Relaxed structures: P6322 Ni3N(10-11) on F-43m CuI(110)

4 cells of Ni3N(10-11) on 4 of CuI(110), with [11-2-3] along [001]; the film is strained by +0.0% and −4.3% in the plane and +2.2% along its normal. The learned potential PET-MAD placed the film on the substrate, for up to three pairs of terminations. DFT then relaxed up to 6 Å on each side of the interface, with the rest of the substrate held and the rest of the film rigid, and the same atoms of each slab alone.

The strained slab of P6322 Ni3N(10-11) alone (32 N and 96 Ni atoms), relaxed in r2SCAN+rVV10:
128
Lattice="0 5.9851 0 -16.9285 0 0 0 0 24" pbc="T T F"
Ni -10.038 0.435 6.6
Ni -5.806 1.931 6.6
Ni -1.574 3.427 6.6
Ni -14.27 4.924 6.6
Ni -1.743 0.03 6.894
Ni -14.439 1.526 6.894
Ni -10.207 3.023 6.894
Ni -5.975 4.519 6.894
N -13.164 0.243 6.954
N -8.932 1.739 6.954
N -4.699 3.235 6.954
N -0.467 4.732 6.954
Ni -7.603 0.516 7.261
Ni -3.371 2.013 7.261
Ni -16.067 3.509 7.261
Ni -11.835 5.005 7.261
N -3.42 0.242 7.496
N -16.117 1.738 7.496
N -11.884 3.235 7.496
N -7.652 4.731 7.496
Ni -12.005 1.44 7.662
Ni -7.773 2.937 7.662
Ni -3.541 4.433 7.662
Ni -16.237 5.929 7.662
Ni -5.098 0.391 8.278
Ni -0.865 1.888 8.278
Ni -13.562 3.384 8.278
Ni -9.33 4.88 8.278
Ni -9.555 1.423 8.774
Ni -5.323 2.92 8.774
Ni -1.091 4.416 8.774
Ni -13.787 5.912 8.774
Ni -2.712 0.328 9.241
Ni -15.408 1.824 9.241
Ni -11.176 3.32 9.241
Ni -6.944 4.817 9.241
Ni -7.083 1.367 9.681
Ni -2.851 2.863 9.681
Ni -15.547 4.36 9.681
Ni -11.315 5.856 9.681
N -5.801 0.06 9.979
N -1.569 1.556 9.979
N -14.265 3.053 9.979
N -10.033 4.549 9.979
Ni -0.175 0.343 10.213
Ni -12.872 1.839 10.213
Ni -8.639 3.335 10.213
Ni -4.407 4.832 10.213
N -13.001 0.05 10.45
N -8.769 1.546 10.45
N -4.537 3.042 10.45
N -0.305 4.538 10.45
Ni -4.614 1.248 10.738
Ni -0.382 2.744 10.738
Ni -13.078 4.24 10.738
Ni -8.846 5.737 10.738
Ni -14.7 0.246 11.208
Ni -10.468 1.743 11.208
Ni -6.236 3.239 11.208
Ni -2.004 4.735 11.208
Ni -2.207 1.219 11.692
Ni -14.903 2.715 11.692
Ni -10.671 4.212 11.692
Ni -6.439 5.708 11.692
Ni -12.274 0.14 12.187
Ni -8.042 1.636 12.187
Ni -3.81 3.133 12.187
Ni -16.506 4.629 12.187
Ni -16.674 1.169 12.635
Ni -12.442 2.665 12.635
Ni -8.21 4.162 12.635
Ni -3.978 5.658 12.635
N -11.13 1.388 12.914
N -6.898 2.885 12.914
N -2.666 4.381 12.914
N -15.362 5.877 12.914
Ni -9.764 0.162 13.171
Ni -5.532 1.658 13.171
Ni -1.3 3.154 13.171
Ni -13.996 4.651 13.171
N -1.455 1.354 13.385
N -14.151 2.85 13.385
N -9.919 4.346 13.385
N -5.687 5.843 13.385
Ni -14.17 1.054 13.703
Ni -9.938 2.551 13.703
Ni -5.706 4.047 13.703
Ni -1.474 5.543 13.703
Ni -7.382 0.051 14.141
Ni -3.15 1.548 14.141
Ni -15.846 3.044 14.141
Ni -11.614 4.54 14.141
Ni -11.762 1.041 14.627
Ni -7.529 2.537 14.627
Ni -3.297 4.033 14.627
Ni -15.994 5.529 14.627
Ni -0.713 1.487 15.068
Ni -13.409 2.983 15.068
Ni -9.177 4.479 15.068
Ni -4.945 5.976 15.068
Ni -9.331 1.022 15.668
Ni -5.099 2.518 15.668
Ni -0.867 4.015 15.668
Ni -13.563 5.511 15.668
N -3.779 1.205 15.912
N -16.475 2.702 15.912
N -12.243 4.198 15.912
N -8.011 5.694 15.912
Ni -2.375 0.007 16.192
Ni -15.071 1.503 16.192
Ni -10.839 2.999 16.192
Ni -6.607 4.496 16.192
N -11.017 1.216 16.393
N -6.785 2.712 16.393
N -2.552 4.209 16.393
N -15.249 5.705 16.393
Ni -6.877 0.937 16.598
Ni -2.644 2.434 16.598
Ni -15.341 3.93 16.598
Ni -11.109 5.426 16.598
Ni -12.71 1.438 16.874
Ni -8.478 2.935 16.874
Ni -4.246 4.431 16.874
Ni -0.014 5.927 16.874
Ni -4.63 0.69 17.375
Ni -0.398 2.186 17.375
Ni -13.095 3.683 17.375
Ni -8.862 5.179 17.375
